Relaxed crystal structures

AsIO6 (R-3), relaxed in r2SCAN+rVV10:
{"group": "R-3", "cell": {"a": 4.75, "c": 12.594}, "sites": [["As", "3a", 0, 0, 0], ["I", "3b", 0, 0, 0.5], ["O", "18f", 0.0227, 0.3276, 0.082]]}

Ca2AsN3 (C2/m), relaxed in r2SCAN+rVV10:
{"group": "C2/m", "cell": {"a": 5.557, "b": 9.603, "c": 5.798, "beta": 109.17}, "sites": [["As", "4g", 0, 0.1676, 0], ["Ca", "2b", 0, 0.5, 0], ["Ca", "2c", 0, 0, 0.5], ["Ca", "4h", 0, 0.66, 0.5], ["N", "4i", 0.1975, 0, 0.2064], ["N", "8j", 0.2569, 0.3129, 0.2083]]}

Ca2AsN3 (Cmc21), relaxed in r2SCAN+rVV10:
{"group": "Cmc2_1", "cell": {"a": 11.089, "b": 6.395, "c": 5.057}, "sites": [["Ca", "8b", 0.1607, 0.3289, 0.01], ["As", "4a", 0, 0.159, 0.5485], ["N", "8b", 0.137, 0.2992, 0.4948], ["N", "4a", 0, 0.1022, 0.9066]]}

AsIO6 (R3), relaxed in r2SCAN+rVV10:
{"group": "R3", "cell": {"a": 4.931, "c": 14.265}, "sites": [["As", "3a", 0, 0, 0.3333], ["I", "3a", 0, 0, 0.6672], ["O", "9b", 0.3715, -0.0074, 0.9267], ["O", "9b", 0.6208, -0.0079, 0.074]]}

Na4AsI (P4/mmm), relaxed in r2SCAN+rVV10:
{"group": "P4/mmm", "cell": {"a": 4.979, "c": 7.362}, "sites": [["As", "1a", 0, 0, 0], ["I", "1d", 0.5, 0.5, 0.5], ["Na", "4i", 0, 0.5, 0.2079]]}

Na4AsI (I41/amd), relaxed in r2SCAN+rVV10:
{"group": "I4_1/amd", "origin": 1, "cell": {"a": 7.197, "c": 14.026}, "sites": [["As", "4a", 0, 0, 0], ["I", "4b", 0, 0, 0.5], ["Na", "16f", 0.2094, 0.25, 0.125]]}
